Relaxed point defects in Ca3B2O6 (R-3c)

Each is one defect in a periodic cell, named by the atoms that it adds and removes. Nearby atoms may have rearranged, and its site needn't be the most stable one. Unless it was free, the lattice is the bulk crystal's, which may come from another functional.

One interstitial Cu atom (B16Ca24CuO48, charge +1), loosely relaxed in r2SCAN:
89
Lattice="0 9.9579 3.9246 8.6238 -4.979 3.9246 8.6238 4.979 -3.9246" pbc="T T T"
O 7.956 3.685 -2.655
B 8.559 4.935 -2.552
O 7.792 6.084 -2.571
O 9.935 5.026 -2.511
Ca 11.682 4.899 -1.034
Ca 7.051 7.699 -0.981
Ca 7.161 2.289 -0.929
O 13.553 1.177 -0.683
O 5.163 3.647 -0.706
O 13.726 3.558 -0.746
O 9.357 11.143 -0.651
O 4.988 1.258 -0.619
B 12.947 2.421 -0.648
B 4.382 2.509 -0.566
O 11.572 2.538 -0.591
O 3.016 2.603 -0.467
O 9.19 8.766 -0.539
B 8.583 10.004 -0.52
O 7.194 10.1 -0.446
O 7.923 3.865 0.547
B 8.691 5.011 0.589
Ca 14.521 5.127 0.623
O 8.079 6.25 0.61
O 10.074 4.908 0.692
Ca 5.901 5.149 0.949
Ca 10.21 7.312 0.944
Ca 5.878 -0.225 0.982
Ca 14.43 -0.208 1.016
Ca 1.211 2.44 1.01
Ca 9.856 2.489 1.012
Ca 10.162 12.622 0.951
O 14.367 7.634 1.229
O 7.828 1.185 1.349
O 3.734 6.196 1.284
B 4.33 7.438 1.336
O 5.714 7.549 1.274
B 12.987 7.551 1.338
O 12.194 8.665 1.299
Ca 5.542 9.9 1.337
O 9.982 0.133 1.427
O 3.562 8.586 1.384
O 7.999 -1.202 1.495
B 8.602 0.04 1.455
O 12.418 6.28 1.478
O 4.857 3.667 2.426
O 13.525 3.8 2.411
O 13.682 1.404 2.502
B 4.257 2.437 2.526
B 12.914 2.548 2.48
O 5.036 1.286 2.581
O 11.541 2.447 2.611
O 9.446 8.764 2.644
B 8.672 9.911 2.61
O 9.258 11.16 2.551
O 2.88 2.33 2.665
O 7.298 9.804 2.708
Ca 7.039 2.688 2.934
Ca 2.746 4.791 2.892
Cu 13.817 5.935 2.946
Ca 7.422 7.416 2.878
Ca 16.102 7.561 2.903
Ca 11.393 10.134 2.943
Ca 7.109 -2.721 3.006
Ca 11.722 0.018 2.994
Ca 11.267 4.769 2.984
Ca 2.771 10.182 2.951
O 7.177 5.054 3.223
O 9.159 3.707 3.335
B 8.552 4.949 3.36
O 9.328 6.087 3.424
O 14.22 7.319 4.409
O 5.665 7.406 4.393
B 4.287 7.504 4.431
O 8.027 1.204 4.501
O 3.516 6.356 4.458
B 12.834 7.461 4.548
O 3.683 8.748 4.536
O 7.849 -1.178 4.615
O 10.011 -0.139 4.601
B 8.637 -0.035 4.551
O 12.267 8.706 4.584
O 12.071 6.308 4.658
Ca 10.172 2.29 4.903
Ca 5.535 5.068 4.881
Ca 10.086 7.695 4.931
O 7.307 4.92 6.387
O 9.453 3.876 6.474
B 8.68 5.021 6.451
O 9.276 6.265 6.588

One interstitial Cu atom (B16Ca24CuO48, charge +3), loosely relaxed in r2SCAN:
89
Lattice="0 9.9579 3.9246 8.6238 -4.979 3.9246 8.6238 4.979 -3.9246" pbc="T T T"
O 7.857 3.641 -2.753
B 8.484 4.879 -2.57
O 7.738 6.041 -2.592
O 9.85 4.953 -2.449
Ca 11.648 4.832 -1.084
Ca 7.091 7.629 -0.979
Ca 7.239 2.287 -0.88
O 13.742 3.513 -0.799
O 5.208 3.686 -0.775
O 13.565 1.13 -0.748
B 12.964 2.379 -0.682
O 9.187 11.206 -0.683
O 5.043 1.301 -0.627
B 4.425 2.548 -0.578
O 11.596 2.502 -0.559
B 8.488 10.066 -0.471
O 3.068 2.634 -0.429
O 9.093 8.851 -0.411
O 7.043 10.034 -0.325
Ca 14.599 5.117 0.432
O 8.029 3.905 0.479
B 8.776 5.051 0.605
O 8.143 6.278 0.631
O 10.162 4.975 0.788
Ca 10.219 7.363 0.943
Ca 10.123 12.607 0.923
Ca 5.888 -0.243 0.986
Ca 14.382 -0.19 1.017
Ca 1.225 2.383 0.987
Ca 9.889 2.524 1.039
Ca 5.944 5.109 0.979
O 3.747 6.165 1.206
O 5.724 7.523 1.185
O 14.422 7.61 1.169
O 7.837 1.226 1.331
B 4.343 7.404 1.294
O 12.234 8.617 1.316
O 3.577 8.546 1.435
B 8.61 0.088 1.509
O 9.997 0.177 1.481
B 13.09 7.576 1.453
Ca 5.509 9.826 1.525
O 8 -1.145 1.621
O 12.573 6.332 1.908
O 13.664 3.894 2.286
O 13.658 1.528 2.374
B 12.91 2.661 2.43
O 4.804 3.638 2.388
B 4.2 2.42 2.539
O 9.274 11.118 2.512
O 4.971 1.261 2.589
O 11.573 2.627 2.64
B 8.697 9.873 2.642
O 2.823 2.31 2.735
O 9.477 8.728 2.711
Ca 2.725 4.802 2.829
Ca 7.423 7.382 2.832
Ca 16.109 7.709 2.797
O 7.326 9.766 2.765
Ca 7.015 2.689 2.912
Cu 13.986 5.644 2.944
Ca 11.392 10.132 2.948
Ca 7.133 -2.739 3.048
Ca 2.783 10.2 2.973
Ca 11.727 0.04 3.053
Ca 11.135 4.837 3.093
O 7.12 5.031 3.142
O 9.099 3.696 3.362
B 8.476 4.93 3.408
O 9.228 6.066 3.604
O 14.096 7.21 3.987
O 5.618 7.436 4.272
O 8.054 1.17 4.449
O 3.473 6.368 4.393
B 12.759 7.383 4.438
B 4.245 7.523 4.375
B 8.66 -0.063 4.59
O 12.287 8.646 4.576
O 3.645 8.762 4.552
O 7.867 -1.2 4.702
O 10.031 -0.167 4.674
O 12.063 6.248 4.723
Ca 5.519 5.122 4.815
Ca 10.168 2.301 4.904
Ca 10.045 7.733 4.995
O 7.373 4.996 6.212
O 9.491 3.925 6.446
B 8.733 5.081 6.404
O 9.323 6.305 6.67

One interstitial Cu atom (B16Ca24CuO48, charge -1), loosely relaxed in r2SCAN:
89
Lattice="0 9.9579 3.9246 8.6238 -4.979 3.9246 8.6238 4.979 -3.9246" pbc="T T T"
O 8.054 3.756 -2.476
B 8.646 4.994 -2.482
O 10.02 5.094 -2.547
O 7.863 6.138 -2.508
Ca 11.737 5.004 -0.996
Ca 7.047 7.69 -0.951
Ca 7.061 2.296 -0.938
O 11.568 2.577 -0.658
O 13.721 3.634 -0.686
O 13.555 1.247 -0.603
B 12.941 2.489 -0.624
O 9.183 8.744 -0.596
B 8.576 9.987 -0.578
O 7.191 10.074 -0.585
O 9.339 11.134 -0.633
O 4.922 1.219 -0.538
B 4.318 2.465 -0.481
O 2.936 2.563 -0.502
O 5.087 3.609 -0.458
O 7.857 3.832 0.647
B 8.64 4.968 0.63
O 8.054 6.227 0.629
O 10.018 4.847 0.676
O 12.367 -1.133 0.932
Ca 9.847 2.417 0.895
Ca 14.466 5.184 0.903
Ca 10.223 7.288 0.899
Ca 5.851 -0.213 0.977
Ca 1.201 2.484 0.984
Ca 5.856 5.192 0.98
O 12.351 6.226 0.995
O 12.171 8.704 1.044
O 5.784 12.406 0.992
Ca 10.153 12.635 0.975
Ca 14.521 -0.164 1.055
Ca 5.516 10.014 1.083
B 13.02 7.563 1.237
O 7.839 1.116 1.328
O 3.689 6.243 1.344
B 4.283 7.487 1.338
O 5.666 7.61 1.341
O 3.489 8.619 1.269
O 8.01 -1.277 1.353
B 8.609 -0.029 1.381
O 9.983 0.066 1.377
O 5.059 1.364 2.425
B 4.289 2.511 2.436
O 4.889 3.754 2.444
O 11.552 2.322 2.49
O 2.907 2.412 2.496
B 12.93 2.456 2.493
O 13.5 3.711 2.46
B 8.68 9.938 2.549
O 13.731 1.337 2.626
O 9.453 8.784 2.561
O 7.301 9.836 2.57
O 9.288 11.175 2.596
Ca 7.069 -2.69 2.943
Ca 7.043 2.689 2.886
Ca 2.764 4.778 2.927
Cu 12.641 6.835 2.934
Ca 7.447 7.463 2.917
Ca 15.825 7.473 2.935
Ca 11.489 10.04 2.941
Ca 2.755 10.169 2.945
Ca 11.735 -0.037 2.983
Ca 11.29 4.593 2.954
O 7.249 5.105 3.28
O 9.186 3.703 3.397
B 8.618 4.966 3.388
O 9.427 6.086 3.394
O 7.825 -1.171 4.532
O 9.982 -0.121 4.548
B 8.606 -0.028 4.499
O 8.001 1.208 4.502
O 3.525 6.349 4.488
O 5.684 7.379 4.471
B 4.3 7.483 4.455
O 3.698 8.722 4.488
B 13.01 7.569 4.633
Ca 5.537 5.017 4.825
O 5.788 2.68 4.881
O 12.149 6.34 4.864
Ca 10.094 2.26 5
Ca 10.196 7.651 4.977
O 7.207 4.876 6.523
B 8.592 4.966 6.517
O 9.195 6.213 6.542
O 9.355 3.822 6.556

One interstitial Cu atom (B16Ca24CuO48, charge -3), loosely relaxed in r2SCAN:
89
Lattice="0 9.9579 3.9246 8.6238 -4.979 3.9246 8.6238 4.979 -3.9246" pbc="T T T"
O 7.827 6.214 -2.599
O 8.028 3.836 -2.457
B 8.61 5.075 -2.485
O 9.983 5.19 -2.48
Ca 7.138 2.218 -1.045
Ca 11.8 4.934 -0.942
Ca 7.075 7.724 -0.938
O 13.599 1.2 -0.658
O 4.895 1.256 -0.651
O 2.929 2.606 -0.68
O 7.196 10.066 -0.681
B 4.314 2.505 -0.647
O 5.096 3.637 -0.647
O 9.23 8.678 -0.65
O 9.418 11.133 -0.619
B 12.987 2.436 -0.513
O 11.617 2.515 -0.435
O 13.764 3.577 -0.44
B 8.613 9.969 -0.054
B 8.61 4.882 0.539
O 8.022 6.119 0.477
O 7.829 3.742 0.636
O 9.988 4.782 0.578
Ca 5.904 -0.214 0.885
Ca 9.822 2.376 0.924
Ca 5.87 5.157 0.92
Ca 10.126 7.294 0.887
Ca 5.622 10.029 0.909
Ca 14.527 -0.147 0.985
Ca 1.168 2.607 1.046
Ca 10.168 12.612 0.985
O 3.713 -1.18 1.079
Ca 14.542 5.149 1.058
O 12.353 6.217 1.087
O 8.092 -1.333 1.247
O 5.757 7.523 1.232
B 8.677 -0.088 1.287
O 10.054 0.019 1.27
B 12.943 7.459 1.257
O 14.317 7.566 1.329
O 12.166 8.598 1.267
O 7.892 1.05 1.372
O 3.732 6.21 1.376
B 4.472 7.334 1.739
B 8.616 9.954 1.872
B 4.335 2.493 2.446
O 9.417 8.776 2.409
O 5.122 1.353 2.452
O 2.965 2.396 2.455
O 4.932 3.736 2.513
O 13.483 3.725 2.539
O 7.208 9.869 2.497
O 9.246 11.234 2.486
O 13.69 1.345 2.563
O 11.516 2.354 2.566
B 12.896 2.481 2.556
Ca 11.312 4.816 2.601
Ca 7.079 -2.671 2.862
Ca 11.729 -0.003 2.873
Ca 7.065 2.673 2.892
Ca 16.086 7.395 2.899
O 4.132 8.053 2.898
Ca 11.303 10.14 2.863
Ca 2.71 4.817 3.023
Ca 7.453 7.586 2.959
O 9.153 3.714 3.295
B 8.579 4.97 3.31
O 7.202 5.103 3.28
O 9.373 6.101 3.253
Ca 2.748 10.175 3.465
O 12.307 6.503 3.952
B 13.046 7.586 4.307
O 7.862 -1.106 4.403
O 10.002 -0.062 4.426
B 8.622 0.034 4.441
B 4.293 7.583 4.352
O 8.007 1.272 4.505
O 14.413 7.466 4.529
O 12.41 8.798 4.526
O 3.536 6.35 4.581
O 5.734 7.402 4.607
Ca 10.284 7.549 4.842
Ca 5.5 5.06 4.932
Ca 10.111 2.222 4.954
Cu 11.737 4.222 5.036
O 7.297 4.861 6.46
B 8.673 4.972 6.507
O 9.271 6.215 6.526
O 9.439 3.828 6.634

One interstitial Cu atom (B16Ca24CuO48, charge -2, atomic moments summing to 0.4 μB), loosely relaxed in r2SCAN:
89
Lattice="0 9.9579 3.9246 8.6238 -4.979 3.9246 8.6238 4.979 -3.9246" pbc="T T T"
O 10.033 5.145 -2.605
O 7.876 6.187 -2.576
B 8.665 5.045 -2.459
O 8.082 3.824 -2.281
Ca 11.74 5.043 -1.049
Ca 6.998 2.311 -0.868
Ca 7.044 7.673 -0.947
O 13.716 3.637 -0.816
B 12.933 2.5 -0.675
O 11.561 2.593 -0.69
O 9.267 8.637 -0.663
O 13.552 1.263 -0.597
O 9.426 11.036 -0.569
O 4.849 1.185 -0.481
O 2.853 2.537 -0.513
B 8.671 9.885 -0.503
B 4.233 2.42 -0.423
O 7.307 9.959 -0.367
O 5.005 3.55 -0.337
O 9.987 4.789 0.596
B 8.613 4.919 0.633
O 8.026 6.178 0.622
O 7.824 3.79 0.75
Ca 14.398 5.198 0.841
Ca 9.847 2.363 0.869
O 12.294 6.208 0.935
O 12.407 -1.079 0.988
Ca 5.857 -0.243 0.985
Ca 14.568 -0.164 0.998
Ca 1.203 2.544 1.041
Ca 5.835 5.187 0.963
Ca 10.213 7.237 1.006
O 12.123 8.697 1.012
O 5.794 12.449 1.033
Ca 10.131 12.618 1.007
Ca 5.509 10.047 1.119
O 3.499 8.635 1.184
O 9.993 0 1.334
B 4.291 7.504 1.308
B 12.944 7.541 1.291
O 5.674 7.619 1.299
O 8.016 -1.331 1.356
B 8.622 -0.087 1.41
O 7.868 1.066 1.447
O 3.695 6.265 1.391
O 13.566 3.507 2.165
O 5.148 1.385 2.445
O 11.587 2.217 2.425
B 12.97 2.304 2.391
O 3.013 2.438 2.385
B 4.384 2.537 2.438
O 4.98 3.787 2.514
O 9.38 8.81 2.525
B 8.614 9.96 2.597
O 9.224 11.195 2.644
O 13.756 1.202 2.69
O 7.239 9.856 2.706
Ca 11.419 4.546 2.787
Ca 15.738 7.312 2.891
Ca 7.432 7.447 2.914
Ca 11.507 9.946 2.936
Ca 2.709 10.154 2.927
Ca 7.09 -2.715 2.967
Ca 11.715 -0.086 2.981
Ca 7.094 2.704 2.957
Ca 2.809 4.749 2.959
Cu 12.797 6.737 3.015
O 9.514 6.085 3.258
O 9.281 3.704 3.416
B 8.713 4.967 3.392
O 7.342 5.108 3.405
O 5.667 7.349 4.415
B 4.284 7.452 4.434
O 3.674 8.685 4.425
O 7.811 -1.125 4.51
O 9.959 -0.072 4.519
B 8.583 0.016 4.537
O 3.521 6.318 4.545
O 7.976 1.25 4.66
B 13.002 7.61 4.719
Ca 5.531 4.976 4.834
O 5.728 2.672 4.902
Ca 10.218 7.604 4.915
Ca 10.118 2.265 5.035
O 12.182 6.411 4.972
O 9.142 6.113 6.395
B 8.548 4.871 6.521
O 9.324 3.737 6.626
O 7.166 4.778 6.608

One interstitial Cu atom (B16Ca24CuO48, atomic moments summing to 0.6 μB), loosely relaxed in r2SCAN:
89
Lattice="0 9.9579 3.9246 8.6238 -4.979 3.9246 8.6238 4.979 -3.9246" pbc="T T T"
O 10.021 5.126 -2.64
O 7.869 6.175 -2.602
B 8.645 5.027 -2.522
O 8.05 3.793 -2.41
Ca 11.696 5.031 -1.046
Ca 7.032 7.69 -0.972
Ca 7.008 2.343 -0.9
O 13.701 3.641 -0.847
O 2.826 2.534 -0.666
B 12.925 2.51 -0.678
O 11.547 2.614 -0.662
O 9.32 8.617 -0.68
O 4.815 1.189 -0.563
O 13.534 1.271 -0.614
B 4.202 2.426 -0.51
O 9.468 11.016 -0.535
O 4.97 3.559 -0.416
B 8.729 9.848 -0.422
O 7.395 9.912 -0.148
O 9.944 4.842 0.531
B 8.569 4.947 0.598
O 7.963 6.193 0.62
O 7.791 3.807 0.724
Ca 14.45 5.142 0.694
Ca 14.545 -0.145 0.943
Ca 9.825 2.447 0.94
Ca 5.865 -0.229 0.989
Ca 1.21 2.545 1.024
Ca 5.801 5.188 0.958
Ca 10.085 7.232 1.026
Ca 10.159 12.632 1.016
O 12.252 6.247 1.134
B 12.844 7.519 1.22
O 3.512 8.646 1.225
O 10.008 0.046 1.299
B 4.287 7.498 1.338
O 5.667 7.6 1.331
O 14.229 7.615 1.269
O 12.056 8.637 1.281
Ca 5.548 9.967 1.27
O 8.031 -1.289 1.413
B 8.634 -0.042 1.438
O 3.687 6.259 1.405
O 7.879 1.105 1.507
O 13.547 3.53 2.124
B 12.942 2.337 2.389
O 3.035 2.43 2.397
O 5.166 1.383 2.542
O 11.559 2.272 2.501
B 4.401 2.532 2.483
O 9.351 8.833 2.55
O 13.716 1.211 2.638
O 4.992 3.779 2.626
B 8.584 9.978 2.642
O 9.182 11.225 2.645
O 7.217 9.873 2.821
Ca 11.69 -0.059 2.922
Ca 11.432 4.627 2.9
Cu 13.525 6.267 2.939
Ca 7.401 7.44 2.935
Ca 2.674 10.111 2.933
Ca 11.368 10.158 2.941
Ca 7.097 -2.714 2.966
Ca 7.13 2.731 2.978
Ca 2.812 4.766 2.977
Ca 16.056 7.298 2.983
O 9.5 6.118 3.223
O 9.295 3.729 3.359
B 8.713 4.987 3.376
O 7.344 5.104 3.458
O 3.679 8.674 4.425
O 7.816 -1.116 4.543
O 9.964 -0.068 4.492
O 5.675 7.345 4.454
B 4.295 7.443 4.458
B 8.591 0.028 4.554
O 3.533 6.297 4.588
O 12.168 6.406 4.609
O 12.356 8.798 4.598
O 7.979 1.268 4.689
B 12.946 7.565 4.669
O 14.337 7.448 4.788
Ca 10.168 2.267 4.942
Ca 5.537 4.998 4.925
Ca 10.148 7.629 4.902
O 9.143 6.1 6.349
B 8.554 4.862 6.476
O 9.347 3.727 6.557
O 7.18 4.757 6.604

One interstitial Cu atom (B16Ca24CuO48, charge +2, atomic moments summing to 1 μB), relaxed in r2SCAN:
89
Lattice="0 9.9579 3.9246 8.6238 -4.979 3.9246 8.6238 4.979 -3.9246" pbc="T T T"
O 7.878 3.649 -2.731
B 8.495 4.892 -2.562
O 7.742 6.048 -2.59
O 9.865 4.969 -2.455
Ca 11.656 4.84 -1.079
Ca 7.071 7.663 -0.98
Ca 7.226 2.282 -0.886
O 13.743 3.52 -0.784
O 5.204 3.661 -0.761
O 13.563 1.14 -0.733
B 12.962 2.387 -0.667
O 9.251 11.187 -0.696
O 5.036 1.278 -0.636
B 4.42 2.527 -0.571
O 11.593 2.509 -0.555
O 9.145 8.823 -0.46
B 8.526 10.041 -0.497
O 3.064 2.616 -0.412
O 7.109 10.076 -0.38
O 8.008 3.9 0.486
Ca 14.568 5.119 0.489
B 8.76 5.047 0.598
O 8.136 6.278 0.629
O 10.145 4.96 0.766
Ca 10.242 7.354 0.937
Ca 10.129 12.611 0.914
Ca 5.887 -0.243 0.98
Ca 14.38 -0.214 1.024
Ca 1.22 2.398 1.005
Ca 9.882 2.516 1.048
Ca 5.931 5.121 0.957
O 3.748 6.172 1.236
O 5.725 7.531 1.206
O 14.414 7.645 1.181
O 7.823 1.223 1.326
B 4.343 7.412 1.312
O 12.234 8.669 1.288
B 13.063 7.593 1.423
O 3.579 8.556 1.437
B 8.597 0.083 1.501
O 9.978 0.175 1.476
Ca 5.524 9.853 1.476
O 7.99 -1.154 1.601
O 12.531 6.35 1.802
O 13.589 3.858 2.341
O 13.656 1.468 2.422
O 4.821 3.631 2.373
B 4.221 2.412 2.533
B 12.91 2.613 2.458
O 9.272 11.124 2.51
O 4.995 1.254 2.598
B 8.694 9.878 2.627
O 2.847 2.301 2.723
O 11.555 2.56 2.653
O 9.473 8.734 2.697
O 7.323 9.769 2.748
Ca 7.425 7.386 2.831
Ca 16.094 7.666 2.842
Ca 7.016 2.689 2.932
Ca 2.735 4.794 2.85
Cu 13.965 5.681 2.944
Ca 11.394 10.131 2.946
Ca 11.728 0.028 3.035
Ca 11.182 4.828 3.048
Ca 2.783 10.2 2.954
Ca 7.129 -2.741 3.054
O 7.131 5.036 3.151
O 9.114 3.698 3.347
B 8.494 4.934 3.389
O 9.25 6.069 3.555
O 14.103 7.256 4.089
O 5.63 7.438 4.292
O 8.043 1.174 4.446
O 3.483 6.382 4.403
B 4.255 7.532 4.384
B 12.76 7.418 4.467
O 10.023 -0.164 4.647
B 8.651 -0.059 4.572
O 12.243 8.674 4.601
O 3.653 8.771 4.559
O 7.857 -1.196 4.682
O 12.039 6.274 4.708
Ca 5.522 5.119 4.84
Ca 10.175 2.289 4.904
Ca 10.049 7.731 4.97
O 7.359 4.98 6.259
B 8.721 5.067 6.421
O 9.482 3.913 6.459
O 9.314 6.299 6.66
